Relaxed point defects in Ag6SiSO8 (I41/amd)

Each is one defect in a periodic cell, named by the atoms that it adds and removes. Nearby atoms may have rearranged, and its site needn't be the most stable one. Unless it was free, the lattice is the bulk crystal's, which may come from another functional.

Al in place of one Si atom (Ag60AlO80S10Si9, charge +1), relaxed in r2SCAN:
160
Lattice="10.4006 3.4669 -9.0276 -3.4669 10.4006 -9.0276 10.4006 3.4669 9.0276" pbc="T T T"
Si 6.941 12.135 -15.794
O 6.94 13.488 -14.86
Ag 5.202 10.7 -13.542
Ag 8.673 10.696 -13.537
Ag 8.676 13.568 -13.53
O 3.465 10.78 -12.218
O 10.401 10.775 -12.205
O 10.407 13.484 -12.183
O 8.131 8.667 -12.144
O 12.654 15.606 -12.131
Ag 6.931 12.132 -11.56
S 6.918 8.666 -11.293
Si 3.466 12.134 -11.284
Si 10.402 12.122 -11.263
S 13.867 15.602 -11.278
Ag 10.401 8.667 -10.98
O 6.913 7.453 -10.442
O 6.914 9.877 -10.44
O 4.82 12.134 -10.352
O 13.864 14.39 -10.427
O 2.111 12.135 -10.35
O 9.047 12.114 -10.326
O 11.757 12.116 -10.325
Ag 4.9 6.932 -9.036
Ag 8.964 6.947 -9.018
Ag 11.841 6.948 -9.02
Ag -2.024 10.411 -9.013
Ag 2.034 10.396 -9.029
Ag 4.903 10.398 -9.023
Ag 8.964 10.387 -9.018
Ag 11.841 10.386 -9.017
Ag 8.958 13.859 -9.012
Ag 11.835 13.863 -9.017
O 8.947 8.667 -7.774
O 11.856 8.664 -7.776
O -2.105 8.666 -7.701
O 2.114 8.659 -7.701
O 4.826 8.661 -7.698
O 15.986 15.601 -7.699
O 6.909 3.952 -7.615
O 6.91 6.371 -7.64
O 0.021 10.883 -7.61
O 6.911 10.967 -7.63
O 13.892 10.965 -7.641
O 6.913 13.387 -7.607
O 13.892 13.384 -7.616
Ag 3.467 12.134 -7.057
Ag 3.46 5.2 -7.05
Ag 10.403 5.226 -7.017
Ag 10.399 12.104 -7.018
S 6.904 5.173 -6.772
Si 3.469 8.661 -6.767
Al 10.403 8.666 -6.767
S 6.906 12.167 -6.764
S 13.898 12.163 -6.772
Ag 0.006 8.66 -6.491
Ag 6.961 8.667 -6.513
Ag 13.844 8.669 -6.51
Ag 13.866 15.601 -6.48
O 1.211 5.199 -5.918
O 5.683 5.178 -5.931
O 8.103 5.176 -5.905
O 12.699 5.173 -5.899
O 5.685 12.161 -5.923
O 8.105 12.162 -5.896
O 12.7 12.158 -5.905
O 15.119 12.156 -5.93
O 10.399 7.211 -5.76
O 3.463 7.305 -5.835
O 3.468 10.016 -5.834
O 10.403 10.118 -5.756
O 10.395 14.246 -5.838
O 17.342 14.244 -5.837
Ag 5.196 3.168 -4.513
Ag 8.669 3.163 -4.512
Ag 1.729 7.231 -4.511
Ag 5.209 7.228 -4.521
Ag 8.681 7.232 -4.515
Ag 12.119 7.228 -4.517
Ag 15.593 7.231 -4.523
Ag 1.733 10.102 -4.502
Ag 5.21 10.106 -4.522
Ag 8.682 10.104 -4.515
Ag 12.122 10.105 -4.516
Ag 15.596 10.106 -4.52
Ag 8.664 14.171 -4.501
Ag 12.13 14.169 -4.512
O 0 3.095 -3.178
O 6.934 3.088 -3.189
O 6.955 7.315 -3.207
O 13.847 7.313 -3.209
O 6.955 10.027 -3.204
O 13.848 10.023 -3.208
O 2.272 5.203 -3.118
O 4.695 5.203 -3.123
O 9.19 5.179 -3.094
O 11.614 5.179 -3.093
O 4.678 12.133 -3.104
O 16.108 12.133 -3.121
O 9.185 12.157 -3.093
O 11.61 12.156 -3.093
Ag 10.398 8.668 -2.555
Ag 3.472 1.737 -2.533
Ag 3.466 8.665 -2.538
Ag 17.334 8.67 -2.534
S 3.484 5.204 -2.267
Si 6.947 8.671 -2.27
Si 13.853 8.668 -2.273
S 10.402 5.183 -2.241
S 10.397 12.151 -2.241
Ag 6.935 5.2 -1.981
Ag 13.864 5.203 -1.972
Ag 6.936 12.137 -1.972
Ag 13.864 12.136 -1.978
O 3.488 3.992 -1.414
O 10.402 3.971 -1.386
O 3.489 6.417 -1.416
O 10.402 6.394 -1.389
O 17.338 6.413 -1.397
O 10.397 10.939 -1.39
O 10.398 13.362 -1.385
O 1.356 1.755 -1.303
O 5.585 8.673 -1.348
O 8.295 8.67 -1.327
O 12.505 8.669 -1.331
O 15.214 8.666 -1.35
O 19.446 8.686 -1.298
Ag 5.504 3.469 0.004
Ag 8.368 3.472 -0.002
Ag 5.499 6.939 -0.01
Ag 8.37 6.935 -0.001
Ag 12.424 6.938 0
Ag 15.299 6.939 -0.001
Ag 19.366 6.94 0.013
Ag 5.501 10.4 -0.002
Ag 8.371 10.402 0
Ag 12.431 10.397 -0.001
O 5.578 5.206 1.327
O 8.289 5.206 1.325
O 12.506 5.204 1.326
O 15.216 5.202 1.324
O 3.492 2.902 1.394
O 10.399 7.456 1.403
O 10.401 9.879 1.403
Ag 6.943 8.669 1.975
S 3.496 1.703 2.261
Si 6.933 5.206 2.258
Si 13.862 5.201 2.258
S 10.4 8.667 2.256
Ag 10.397 5.208 2.54
O 4.718 1.707 3.103
O 9.188 8.667 3.108
O 6.932 3.851 3.191
O 6.938 6.561 3.192
O 13.861 6.557 3.19
Ag 8.667 3.769 4.523
Ag 8.67 6.64 4.517
Ag 12.132 6.639 4.519
O 10.396 3.853 5.868
Si 10.399 5.214 6.79

Al in place of one Si atom (Ag60AlO80S10Si9, atomic moments summing to 1 μB), relaxed in r2SCAN:
160
Lattice="10.4006 3.4669 -9.0276 -3.4669 10.4006 -9.0276 10.4006 3.4669 9.0276" pbc="T T T"
Si 6.936 12.136 -15.797
O 6.936 13.49 -14.867
Ag 5.2 10.699 -13.541
Ag 8.669 10.698 -13.541
Ag 8.671 13.568 -13.537
O 3.464 10.777 -12.216
O 10.401 10.772 -12.213
O 10.405 13.485 -12.199
O 8.132 8.665 -12.147
O 12.653 15.602 -12.134
Ag 6.932 12.132 -11.568
S 6.919 8.665 -11.298
Si 3.465 12.134 -11.285
Si 10.401 12.124 -11.276
S 13.866 15.601 -11.282
Ag 10.399 8.668 -10.975
O 6.915 7.453 -10.447
O 6.917 9.877 -10.446
O 2.108 12.136 -10.356
O 4.822 12.132 -10.355
O 13.864 14.388 -10.431
O 9.045 12.117 -10.343
O 11.756 12.117 -10.34
Ag 4.903 6.932 -9.033
Ag 8.967 6.944 -9.026
Ag 11.836 6.943 -9.026
Ag -2.032 10.414 -9.013
Ag 2.037 10.396 -9.032
Ag 4.906 10.395 -9.026
Ag 8.969 10.39 -9.027
Ag 11.837 10.388 -9.023
Ag 8.962 13.854 -9.016
Ag 11.835 13.859 -9.019
O 8.946 8.666 -7.777
O 11.857 8.664 -7.773
O -2.108 8.667 -7.7
O 2.111 8.661 -7.699
O 4.825 8.661 -7.697
O 15.981 15.603 -7.702
O 6.914 3.958 -7.623
O 6.913 6.377 -7.636
O 0.019 10.892 -7.618
O 6.913 10.958 -7.63
O 13.889 10.956 -7.635
O 6.917 13.377 -7.616
O 13.887 13.375 -7.622
Ag 3.461 5.2 -7.056
Ag 3.467 12.133 -7.059
Ag 10.399 5.228 -7.032
Ag 10.4 12.102 -7.031
S 6.909 5.175 -6.775
Si 3.469 8.663 -6.769
Al 10.4 8.664 -6.771
S 6.911 12.16 -6.769
S 13.891 12.159 -6.774
Ag 0.002 8.661 -6.489
Ag 6.964 8.666 -6.511
Ag 13.839 8.668 -6.507
Ag 13.866 15.601 -6.482
O 1.21 5.2 -5.919
O 5.692 5.182 -5.928
O 8.11 5.176 -5.913
O 12.69 5.176 -5.909
O 5.694 12.156 -5.922
O 8.113 12.159 -5.907
O 12.689 12.158 -5.913
O 15.108 12.153 -5.927
O 10.399 7.209 -5.767
O 3.464 7.306 -5.838
O 3.468 10.019 -5.838
O 10.4 10.12 -5.768
O 10.397 14.243 -5.841
O 17.337 14.243 -5.842
Ag 5.197 3.164 -4.515
Ag 8.668 3.17 -4.516
Ag 1.73 7.231 -4.513
Ag 5.213 7.232 -4.525
Ag 8.678 7.232 -4.516
Ag 12.121 7.231 -4.515
Ag 15.59 7.228 -4.521
Ag 1.736 10.103 -4.507
Ag 5.213 10.105 -4.524
Ag 8.677 10.101 -4.517
Ag 12.122 10.099 -4.518
Ag 15.59 10.102 -4.526
Ag 8.668 14.164 -4.506
Ag 12.129 14.164 -4.512
O -0.001 3.095 -3.187
O 6.934 3.09 -3.189
O 6.952 7.314 -3.198
O 13.85 7.31 -3.199
O 6.951 10.026 -3.197
O 13.849 10.021 -3.201
O 2.266 5.201 -3.121
O 4.69 5.201 -3.125
O 9.189 5.182 -3.094
O 11.612 5.18 -3.092
O 4.676 12.132 -3.107
O 11.608 12.15 -3.092
O 16.109 12.131 -3.125
O 9.186 12.151 -3.092
Ag 10.398 8.667 -2.567
Ag 3.468 1.735 -2.538
Ag 3.468 8.665 -2.544
Ag 17.33 8.667 -2.54
S 3.479 5.201 -2.271
Si 6.944 8.67 -2.264
Si 13.855 8.666 -2.267
S 10.4 5.184 -2.241
S 10.397 12.148 -2.24
Ag 6.933 5.201 -1.979
Ag 13.865 5.2 -1.971
Ag 6.933 12.138 -1.971
Ag 13.865 12.132 -1.977
O 3.481 3.99 -1.419
O 10.4 3.972 -1.388
O 3.482 6.414 -1.42
O 10.4 6.397 -1.392
O 17.334 6.412 -1.402
O 10.397 10.935 -1.391
O 10.397 13.359 -1.387
O 1.353 1.751 -1.315
O 5.582 8.672 -1.342
O 8.294 8.669 -1.325
O 12.503 8.667 -1.33
O 15.216 8.665 -1.342
O 19.444 8.684 -1.316
Ag 5.497 3.471 0
Ag 8.366 3.469 -0.002
Ag 5.494 6.935 -0.008
Ag 8.366 6.933 0.001
Ag 12.427 6.934 -0.002
Ag 15.297 6.934 -0.004
Ag 19.365 6.943 0.007
Ag 5.498 10.403 -0.006
Ag 8.369 10.403 0
Ag 12.432 10.397 -0.001
O 5.576 5.204 1.328
O 8.291 5.202 1.33
O 12.509 5.2 1.326
O 15.221 5.198 1.326
O 3.49 2.91 1.396
O 10.4 7.456 1.403
O 10.401 9.878 1.402
Ag 6.939 8.666 1.971
S 3.491 1.708 2.257
Si 6.932 5.202 2.258
Si 13.865 5.198 2.257
S 10.4 8.667 2.255
Ag 10.399 5.205 2.543
O 4.708 1.713 3.105
O 9.189 8.668 3.108
O 6.93 3.846 3.19
O 6.934 6.56 3.187
O 13.863 6.557 3.184
Ag 8.663 3.769 4.522
Ag 8.666 6.638 4.514
Ag 12.133 6.638 4.513
O 10.398 3.849 5.855
Si 10.398 5.211 6.777

In in place of one Si atom (Ag24InO32S4Si3, charge -1), relaxed in r2SCAN:
64
Lattice="-6.9337 -6.9337 0 6.9337 -6.9337 0 3.4669 -3.4669 9.0276" pbc="T T T"
Ag -5.489 -6.938 0.01
Ag 5.496 -6.94 0.021
Ag -1.446 -3.46 0.004
Ag 1.433 -3.459 0.026
O -1.677 -8.658 1.093
O 1.698 -8.673 1.102
O 5.582 -8.67 1.337
O 1.361 -1.732 1.342
O 3.481 -10.929 1.396
O -3.473 -6.406 1.403
O 3.479 -6.4 1.4
O 3.464 -3.987 1.402
Ag 0.002 -12.134 1.941
Ag -0.006 -5.188 1.941
In 0.006 -8.663 2.256
Si 6.936 -8.663 2.261
S -3.463 -5.197 2.255
S 3.469 -5.194 2.255
Ag -3.464 -8.662 2.573
Ag 3.477 -8.668 2.574
O 2.265 -12.136 3.11
O -2.258 -5.187 3.111
O 2.26 -5.187 3.105
O 4.673 -5.202 3.112
O 6.937 -7.303 3.179
O -0.004 -3.083 3.188
O 0.008 -10.348 3.417
O -0.007 -6.974 3.413
Ag 1.737 -14.156 4.502
Ag 5.201 -10.109 4.511
Ag 5.2 -7.234 4.485
Ag 1.732 -3.168 4.494
Ag -1.754 -10.114 4.567
Ag 1.763 -10.128 4.583
Ag -1.763 -7.208 4.576
Ag 1.757 -7.214 4.56
O -3.494 -10.034 5.844
O 3.496 -7.31 5.836
O 3.44 -14.249 5.864
O -1.248 -12.194 5.905
O 1.181 -12.193 5.943
O 5.744 -12.082 5.943
O 3.497 -10.028 5.87
O 1.24 -5.147 5.908
Ag -0.004 -8.668 6.423
Ag 6.928 -8.667 6.466
Si 3.451 -15.616 6.773
S -0.045 -12.177 6.767
Si 3.474 -8.656 6.772
S 0.035 -5.163 6.769
Ag 3.466 -12.137 7.121
Ag 3.466 -5.204 7.077
O -0.064 -13.382 7.627
O -0.063 -10.953 7.595
O 6.986 -10.89 7.627
O 0.052 -6.386 7.597
O 2.099 -15.63 7.701
O -2.116 -8.695 7.684
O 2.1 -8.635 7.671
O 4.819 -8.637 7.712
Ag 2.015 -13.889 8.974
Ag 4.926 -13.894 8.965
Ag 2.004 -10.368 8.957
Ag 4.918 -10.379 8.98

In in place of one Si atom (Ag24InO32S4Si3, charge +1), loosely relaxed in r2SCAN:
64
Lattice="-6.9337 -6.9337 0 6.9337 -6.9337 0 3.4669 -3.4669 9.0276" pbc="T T T"
Ag 1.391 -10.576 0.021
Ag 1.444 -3.421 0.002
Ag 1.467 -6.754 0.062
O -1.705 -8.628 0.968
O 5.539 -8.69 1.331
O -3.564 -6.33 1.343
O 3.602 -6.324 1.333
O 1.325 -1.713 1.309
O 3.523 -3.916 1.426
O 3.379 -10.844 1.496
In -0.039 -9.272 1.946
Ag -0.002 -5.096 1.882
Ag 0.036 -12.218 2.01
O 1.434 -7.792 1.953
Si 6.906 -8.666 2.242
S 3.541 -5.157 2.239
S 3.45 -12.118 2.273
Ag -3.489 -8.608 2.499
Ag 3.561 -8.624 2.654
O 0.33 -7.223 2.943
O -2.193 -5.246 3.01
O 2.32 -5.209 3.072
O 4.739 -5.164 3.112
O 2.329 -12.156 3.23
O 6.929 -7.313 3.168
O -0.026 -3.093 3.166
O 0.043 -10.339 3.651
Ag -1.665 -7.257 4.398
Ag 1.731 -14.189 4.52
Ag 5.222 -10.137 4.527
Ag 5.248 -7.206 4.529
Ag 1.665 -3.211 4.468
Ag -1.793 -10.108 4.595
Ag 1.716 -7.194 4.58
Ag 1.825 -10.115 4.698
O 3.46 -14.258 5.842
O 5.723 -12.268 5.829
O -3.572 -10.052 5.753
O 3.487 -7.31 5.797
O 1.188 -12.183 5.944
O 3.567 -10.039 5.921
O -1.249 -12.184 5.966
O 1.191 -5.313 6.09
Ag 6.943 -8.709 6.436
Ag -0.005 -8.69 6.454
Si -3.485 -8.712 6.706
S -0.021 -12.173 6.792
S 6.833 -12.203 6.811
Si 3.508 -8.631 6.767
Ag 3.505 -12.174 7.066
Ag 3.456 -5.209 7.065
O -0.016 -13.4 7.634
O -0.027 -10.967 7.645
O 6.747 -10.942 7.584
O -2.098 -8.822 7.573
O 2.117 -15.654 7.687
O 2.125 -8.602 7.657
O 4.861 -8.577 7.687
O -0.194 -6.426 7.74
Ag 1.963 -13.883 8.848
Ag 2.007 -10.307 8.936
Ag 8.933 -10.484 8.963
Ag -2.067 -10.429 8.988
Ag 1.983 -6.916 9.008

In in place of one Si atom (Ag24InO32S4Si3, atomic moments summing to 1 μB), relaxed in r2SCAN:
64
Lattice="-6.9337 -6.9337 0 6.9337 -6.9337 0 3.4669 -3.4669 9.0276" pbc="T T T"
Ag -5.489 -6.945 0.011
Ag 5.497 -6.944 0.014
Ag -1.443 -3.456 0
Ag 1.436 -3.455 0.022
O -1.657 -8.66 1.06
O 1.677 -8.671 1.071
O 5.588 -8.669 1.327
O 1.366 -1.733 1.343
O 3.481 -10.926 1.393
O -3.461 -6.406 1.399
O 3.482 -6.402 1.398
O 3.475 -3.986 1.4
Ag 0.006 -12.138 1.959
Ag 0 -5.185 1.957
In 0.006 -8.662 2.259
Si 6.938 -8.664 2.261
S -3.457 -5.195 2.252
S 3.475 -5.195 2.254
Ag -3.462 -8.662 2.56
Ag 3.481 -8.666 2.554
O 2.268 -12.134 3.107
O -2.253 -5.188 3.111
O 2.263 -5.189 3.103
O 4.678 -5.201 3.114
O 6.934 -7.305 3.182
O -0.006 -3.083 3.19
O 0.004 -10.331 3.445
O -0.007 -6.989 3.442
Ag 1.735 -14.157 4.502
Ag 5.204 -10.107 4.512
Ag 5.203 -7.233 4.49
Ag 1.726 -3.169 4.5
Ag -1.762 -10.119 4.574
Ag 1.77 -10.128 4.578
Ag -1.769 -7.211 4.578
Ag 1.762 -7.207 4.565
O -3.49 -10.033 5.844
O 3.492 -7.309 5.834
O 3.444 -14.254 5.858
O -1.239 -12.178 5.904
O 1.191 -12.179 5.939
O 5.726 -12.097 5.942
O 3.492 -10.022 5.86
O 1.223 -5.16 5.912
Ag -0.004 -8.671 6.437
Ag 6.927 -8.667 6.461
Si 3.45 -15.616 6.776
S -0.035 -12.165 6.766
S 6.951 -12.11 6.771
Si 3.474 -8.655 6.772
Ag 3.456 -12.136 7.106
Ag 3.464 -5.203 7.079
O -0.053 -13.372 7.624
O -0.051 -10.941 7.598
O 6.965 -10.902 7.63
O 0.032 -6.4 7.602
O 2.097 -15.626 7.706
O -2.125 -8.69 7.7
O 2.105 -8.639 7.682
O 4.816 -8.641 7.716
Ag 2.008 -13.897 8.971
Ag 4.921 -13.898 8.966
Ag 2.005 -10.362 8.96
Ag 4.92 -10.374 8.972

Bi in place of one Si atom (Ag24BiO32S4Si3, charge +1), loosely relaxed in r2SCAN:
64
Lattice="-6.9337 -6.9337 0 6.9337 -6.9337 0 3.4669 -3.4669 9.0276" pbc="T T T"
Ag -5.498 -6.965 0.016
Ag 5.495 -6.966 0.023
Ag -1.432 -3.455 0.001
Ag 1.44 -3.431 0.03
O 1.764 -8.686 0.918
O -1.688 -8.652 0.965
O 5.59 -8.678 1.316
O 3.49 -10.935 1.386
O -3.458 -6.415 1.402
O 3.491 -6.399 1.396
O 3.479 -3.982 1.402
O 1.376 -1.731 1.354
Ag 0.007 -12.109 1.958
Ag -0.002 -5.212 1.961
Bi 0.049 -8.644 2.258
S -3.457 -5.2 2.253
S 3.479 -5.194 2.255
Si 0.002 -1.733 2.257
Ag 3.471 -8.671 2.541
Ag -3.439 -8.658 2.57
O 2.263 -12.131 3.101
O -2.258 -5.193 3.12
O 2.263 -5.196 3.1
O 4.679 -5.197 3.12
O 6.927 -7.303 3.172
O -0.018 -3.09 3.18
O -0.003 -10.37 3.567
O -0.04 -6.929 3.589
Ag 1.713 -14.159 4.5
Ag 5.214 -10.099 4.507
Ag 5.222 -7.229 4.482
Ag 1.698 -3.173 4.485
Ag -1.804 -10.153 4.619
Ag 1.803 -10.161 4.63
Ag -1.828 -7.18 4.647
Ag 1.783 -7.165 4.611
O -3.549 -10.058 5.84
O 3.533 -7.284 5.823
O 3.384 -14.275 5.889
O -1.225 -12.167 5.9
O 5.708 -12.104 5.945
O 3.538 -9.999 5.873
O 1.211 -5.169 5.906
O 1.209 -12.165 5.951
Ag -0.01 -8.67 6.414
Ag 6.927 -8.661 6.443
Si 3.407 -15.651 6.784
S -0.025 -12.147 6.768
Si 3.509 -8.623 6.769
S 0.007 -5.189 6.765
Ag 3.454 -12.137 7.133
Ag 3.462 -5.205 7.095
O -0.045 -13.35 7.631
O -0.046 -10.915 7.591
O 6.962 -10.917 7.626
O 0.027 -6.421 7.587
O 2.062 -15.668 7.725
O -2.154 -8.75 7.688
O 2.129 -8.603 7.664
O 4.846 -8.591 7.72
Ag 1.972 -13.92 8.937
Ag 4.964 -13.944 8.894
Ag 1.977 -10.329 8.911
Ag 4.971 -10.346 8.911

Bi in place of one Si atom (Ag24BiO32S4Si3, charge -1), loosely relaxed in r2SCAN:
64
Lattice="-6.9337 -6.9337 0 6.9337 -6.9337 0 3.4669 -3.4669 9.0276" pbc="T T T"
Ag -5.493 -6.96 0.006
Ag 5.495 -6.963 0.031
Ag -1.442 -3.455 0.003
Ag 1.434 -3.432 0.031
O -1.707 -8.651 1.041
O 1.789 -8.698 0.985
O 5.574 -8.676 1.341
O 3.485 -10.943 1.391
O -3.479 -6.418 1.412
O 3.478 -6.387 1.395
O 3.459 -3.975 1.41
O 1.365 -1.73 1.357
Ag 0.001 -12.128 1.917
Ag -0.014 -5.195 1.924
Si 6.931 -8.664 2.26
Bi 0.052 -8.638 2.255
S -3.467 -5.205 2.257
S 3.463 -5.187 2.256
Ag -3.459 -8.657 2.601
Ag 3.481 -8.672 2.583
O 2.258 -12.136 3.108
O -2.266 -5.19 3.117
O 2.25 -5.186 3.1
O 4.664 -5.199 3.115
O 6.932 -7.297 3.166
O -0.017 -3.089 3.176
O 0.006 -10.39 3.484
O -0.035 -6.904 3.521
Ag 1.713 -14.156 4.505
Ag 5.209 -10.106 4.512
Ag 5.216 -7.229 4.476
Ag 1.695 -3.168 4.486
Ag 1.802 -10.158 4.619
Ag -1.791 -10.145 4.594
Ag -1.826 -7.174 4.628
Ag 1.787 -7.176 4.593
O -3.552 -10.059 5.834
O 3.539 -7.283 5.835
O 3.381 -14.264 5.898
O -1.225 -12.181 5.903
O 3.541 -10.012 5.896
O 1.231 -5.155 5.906
O 1.206 -12.178 5.952
O 5.731 -12.089 5.95
Ag -0.007 -8.668 6.392
Ag 6.928 -8.665 6.451
Si 3.413 -15.651 6.773
S -0.027 -12.162 6.768
Si 3.508 -8.625 6.773
S 0.029 -5.177 6.766
Ag 3.467 -5.201 7.091
Ag 3.47 -12.139 7.151
O -0.049 -13.363 7.63
O -0.048 -10.933 7.59
O 6.987 -10.909 7.628
O -2.134 -8.756 7.648
O 2.12 -8.599 7.647
O 0.052 -6.408 7.585
O 2.07 -15.675 7.711
O 4.849 -8.588 7.714
Ag 4.969 -13.957 8.91
Ag 4.963 -10.35 8.94
Ag 1.974 -10.33 8.925
Ag 1.983 -13.918 8.953

Bi in place of one Si atom (Ag24BiO32S4Si3, atomic moments summing to 1 μB), loosely relaxed in r2SCAN:
64
Lattice="-6.9337 -6.9337 0 6.9337 -6.9337 0 3.4669 -3.4669 9.0276" pbc="T T T"
Ag -5.495 -6.964 0.012
Ag 5.496 -6.965 0.024
Ag -1.436 -3.456 0.001
Ag 1.439 -3.431 0.03
O 1.774 -8.69 0.943
O -1.692 -8.652 1.003
O 5.585 -8.678 1.327
O 3.486 -10.938 1.388
O -3.465 -6.415 1.405
O 3.486 -6.396 1.397
O 3.472 -3.982 1.404
O 1.374 -1.731 1.359
Ag 0.003 -12.121 1.94
Ag -0.008 -5.199 1.944
Bi 0.054 -8.639 2.259
S -3.463 -5.202 2.254
S 3.471 -5.192 2.255
Si 0.002 -1.732 2.258
Ag -3.448 -8.658 2.583
Ag 3.478 -8.671 2.557
O 2.257 -12.135 3.101
O -2.266 -5.189 3.12
O 2.256 -5.191 3.099
O 4.671 -5.199 3.119
O 6.928 -7.301 3.168
O -0.017 -3.09 3.178
O -0.003 -10.381 3.53
O -0.04 -6.914 3.555
Ag 1.712 -14.158 4.502
Ag 5.211 -10.102 4.509
Ag 5.219 -7.23 4.48
Ag 1.697 -3.171 4.487
Ag -1.802 -10.151 4.606
Ag 1.804 -10.162 4.622
Ag -1.827 -7.176 4.636
Ag 1.784 -7.168 4.601
O -3.548 -10.06 5.841
O 3.533 -7.282 5.831
O 3.385 -14.271 5.89
O -1.22 -12.173 5.901
O 3.536 -10.005 5.883
O 1.217 -5.163 5.906
O 1.212 -12.17 5.953
O 5.715 -12.099 5.951
Ag -0.009 -8.67 6.403
Ag 6.927 -8.662 6.444
Si 3.41 -15.65 6.779
S -0.022 -12.152 6.769
Si 3.506 -8.625 6.771
S 0.015 -5.184 6.766
Ag 3.46 -12.138 7.141
Ag 3.466 -5.204 7.095
O -0.043 -13.351 7.634
O -0.043 -10.92 7.589
O 6.971 -10.916 7.63
O 0.036 -6.417 7.585
O 2.064 -15.667 7.716
O -2.147 -8.751 7.672
O 2.124 -8.604 7.657
O 4.846 -8.591 7.715
Ag 4.965 -13.95 8.902
Ag 1.979 -13.92 8.949
Ag 1.977 -10.329 8.922
Ag 4.968 -10.345 8.926

Co in place of one Si atom (Ag24CoO32S4Si3, charge -1, atomic moments summing to 3.9 μB), relaxed in r2SCAN:
64
Lattice="-6.9337 -6.9337 0 6.9337 -6.9337 0 3.4669 -3.4669 9.0276" pbc="T T T"
Ag -5.498 -6.932 0.009
Ag 5.5 -6.933 0.008
Ag -1.435 -3.469 0.004
Ag 1.433 -3.473 0.013
O -1.527 -8.664 1.222
O 1.528 -8.666 1.232
O 5.585 -8.67 1.332
O 1.368 -1.737 1.343
O 3.476 -10.911 1.406
O -3.472 -6.392 1.391
O 3.471 -6.414 1.406
O 3.463 -4 1.387
Ag 0.001 -12.105 1.956
Ag -0.001 -5.214 1.963
S 3.465 -12.124 2.253
Co -0.003 -8.66 2.271
S 3.476 -5.2 2.252
Si 0.005 -1.735 2.261
Ag -3.44 -8.664 2.556
Ag 3.449 -8.666 2.554
O 2.251 -12.13 3.099
O -2.267 -5.195 3.115
O 2.277 -5.192 3.118
O 4.693 -5.197 3.093
O 6.936 -7.308 3.184
O 0 -3.092 3.188
O -0.003 -10.19 3.303
O 0 -7.12 3.292
Ag 1.742 -14.166 4.503
Ag -1.722 -10.085 4.545
Ag 1.718 -10.091 4.545
Ag 5.194 -10.103 4.508
Ag -1.722 -7.239 4.538
Ag 1.724 -7.236 4.535
Ag 5.193 -7.237 4.497
Ag 1.743 -3.17 4.507
O 3.46 -14.246 5.845
O 3.469 -10.03 5.847
O 3.476 -7.314 5.842
O -1.242 -12.161 5.912
O 1.181 -12.162 5.913
O 5.753 -12.116 5.91
O -3.468 -10.029 5.855
O 1.243 -5.178 5.929
Ag -0.006 -8.663 6.452
Ag 6.931 -8.671 6.466
Si 3.464 -15.601 6.777
S -0.029 -12.162 6.761
Si 3.465 -8.67 6.772
S 0.023 -5.179 6.768
Ag 3.463 -12.136 7.096
Ag 3.47 -5.204 7.081
O -0.04 -13.38 7.604
O -0.035 -10.957 7.619
O 6.954 -10.892 7.608
O 0.022 -6.381 7.629
O 2.104 -15.605 7.699
O -2.111 -8.664 7.704
O 2.101 -8.66 7.691
O 4.818 -8.669 7.705
Ag 2.039 -13.844 8.997
Ag 4.887 -13.843 9.002
Ag 2.036 -10.414 8.998
Ag 4.888 -10.421 9.006

Co in place of one Si atom (Ag24CoO32S4Si3, charge +1, atomic moments summing to 1.9 μB), relaxed in r2SCAN:
64
Lattice="-6.9337 -6.9337 0 6.9337 -6.9337 0 3.4669 -3.4669 9.0276" pbc="T T T"
Ag -5.497 -6.951 0.011
Ag 5.503 -6.947 0.009
Ag 1.439 -3.454 0.017
O 1.451 -8.76 1.149
O -1.462 -8.56 1.152
O 5.602 -8.67 1.31
O 1.382 -1.732 1.348
O 3.479 -10.887 1.427
O -3.453 -6.369 1.372
O 3.476 -6.433 1.42
O 3.477 -4.008 1.39
Ag 0.029 -12.095 2.017
Ag -0.018 -5.229 2.015
Co -0.004 -8.67 2.218
S -3.448 -5.181 2.258
S 3.464 -5.209 2.259
Si 0.01 -1.727 2.26
Ag 3.451 -8.677 2.517
Ag -3.439 -8.645 2.516
O 2.283 -12.139 3.123
O -2.233 -5.195 3.107
O 2.234 -5.21 3.092
O 4.662 -5.185 3.132
O 6.929 -7.293 3.175
O 0 -3.078 3.197
O 0.117 -10.081 3.331
O -0.128 -7.274 3.344
Ag 1.722 -14.163 4.514
Ag -1.683 -10.101 4.537
Ag 5.217 -10.098 4.522
Ag 1.668 -7.235 4.534
Ag 5.209 -7.231 4.499
Ag 1.732 -3.17 4.508
Ag 1.795 -10.085 4.569
Ag -1.81 -7.255 4.574
O -3.486 -10.037 5.835
O 3.479 -7.31 5.803
O 3.426 -14.258 5.874
O 5.705 -12.15 5.911
O -1.213 -12.135 5.918
O 1.211 -12.122 5.915
O 3.502 -10.018 5.86
O 1.197 -5.221 5.911
Ag -0.01 -8.674 6.465
Ag 6.937 -8.668 6.489
Si 3.44 -15.629 6.784
S 0.001 -12.132 6.769
Si 3.486 -8.641 6.766
S -0.016 -5.211 6.764
Ag 3.465 -5.204 7.047
Ag 3.456 -12.132 7.075
O 0.007 -13.348 7.618
O -0.005 -10.924 7.628
O 6.921 -10.923 7.604
O -0.016 -6.414 7.629
O 2.102 -15.615 7.744
O -2.124 -8.708 7.7
O 2.112 -8.622 7.676
O 4.819 -8.649 7.729
Ag 4.89 -13.927 8.968
Ag 2.033 -13.823 9.011
Ag 4.898 -10.438 8.998
Ag 2.039 -10.324 8.97
Ag 2.036 -6.917 9.019
